Relaxed crystal structures

Na3AuS2 (R-3c), relaxed in HSE06:
{"group": "R-3c", "cell": {"a": 7.649, "c": 16.721}, "sites": [["Na", "18e", 0.2818, 0, 0.25], ["Au", "6b", 0, 0, 0], ["S", "12c", 0, 0, 0.1378]]}

CsNaTe (P4/nmm), relaxed in HSE06:
{"group": "P4/nmm", "origin": 2, "cell": {"a": 5.33, "c": 8.593}, "sites": [["Na", "2a", 0.75, 0.25, 0], ["Cs", "2c", 0.25, 0.25, 0.6572], ["Te", "2c", 0.25, 0.25, 0.1998]]}

K3Na3Au2S4 (R32), relaxed in HSE06:
{"group": "R32", "cell": {"a": 8.159, "c": 17.375}, "sites": [["Na", "9d", 0.2798, 0, 0], ["K", "9e", 0.7244, 0, 0.5], ["Au", "6c", 0, 0, 0.2392], ["S", "6c", 0, 0, 0.1052], ["S", "6c", 0, 0, 0.3712]]}

CsNa2AuS2 (I4mm), relaxed in HSE06:
{"group": "I4mm", "cell": {"a": 5.087, "c": 14.011}, "sites": [["Cs", "2a", 0, 0, 0.06], ["Na", "4b", 0, 0.5, 0.276], ["Au", "2a", 0, 0, 0.513], ["S", "2a", 0, 0, 0.3493], ["S", "2a", 0, 0, 0.6781]]}

CsNa2AuS2 (Pnnm), relaxed in HSE06:
{"group": "Pnnm", "cell": {"a": 13.228, "b": 5.251, "c": 5.065}, "sites": [["Au", "2a", 0, 0, 0], ["Cs", "2d", 0, 0.5, 0.5], ["S", "4g", 0.1621, 0.163, 0], ["Na", "4g", 0.2425, 0.66, 0]]}

CsNaS (Pnma), relaxed in HSE06:
{"group": "Pnma", "cell": {"a": 8.457, "b": 4.937, "c": 8.578}, "sites": [["S", "4c", 0.1978, 0.25, 0.1006], ["Na", "4c", 0.3601, 0.25, 0.4284], ["Cs", "4c", 0.9939, 0.25, 0.6792]]}

RbNa2AuS2 (C2/c), relaxed in HSE06:
{"group": "C2/c", "cell": {"a": 13.488, "b": 8.528, "c": 7.553, "beta": 131.19}, "sites": [["Au", "4c", 0.25, 0.25, 0], ["Rb", "4e", 0, 0.9922, 0.25], ["Na", "8f", 0.1375, 0.608, 0.7386], ["S", "8f", 0.8638, 0.7051, 0.3937]]}

RbNa2AuS2 (C2/c), relaxed in HSE06:
{"group": "C2/c", "cell": {"a": 13.046, "b": 9.594, "c": 7.498, "beta": 138.36}, "sites": [["Au", "4c", 0.25, 0.25, 0], ["Rb", "4e", 0, 0.0499, 0.25], ["Na", "8f", 0.1118, 0.6304, 0.6833], ["S", "8f", 0.7917, 0.6344, 0.3209]]}

CsNa2AuS2 (C2/c), relaxed in HSE06:
{"group": "C2/c", "cell": {"a": 13.189, "b": 9.664, "c": 7.589, "beta": 137.03}, "sites": [["Au", "4c", 0.25, 0.25, 0], ["Cs", "4e", 0, 0.046, 0.25], ["Na", "8f", 0.1161, 0.6269, 0.6904], ["S", "8f", 0.8042, 0.6418, 0.3337]]}

RbNa2AuS2 (Pnnm), relaxed in HSE06:
{"group": "Pnnm", "cell": {"a": 13.02, "b": 5.235, "c": 4.895}, "sites": [["Au", "2a", 0, 0, 0], ["Rb", "2d", 0, 0.5, 0.5], ["S", "4g", 0.1558, 0.2101, 0], ["Na", "4g", 0.2374, 0.7066, 0]]}

RbNa2AuS2 (C2/m), relaxed in HSE06:
{"group": "C2/m", "cell": {"a": 12.905, "b": 4.911, "c": 5.272, "beta": 95.62}, "sites": [["Au", "2a", 0, 0, 0], ["Rb", "2d", 0, 0.5, 0.5], ["S", "4i", 0.1568, 0, 0.2517], ["Na", "4i", 0.2385, 0, 0.7715]]}
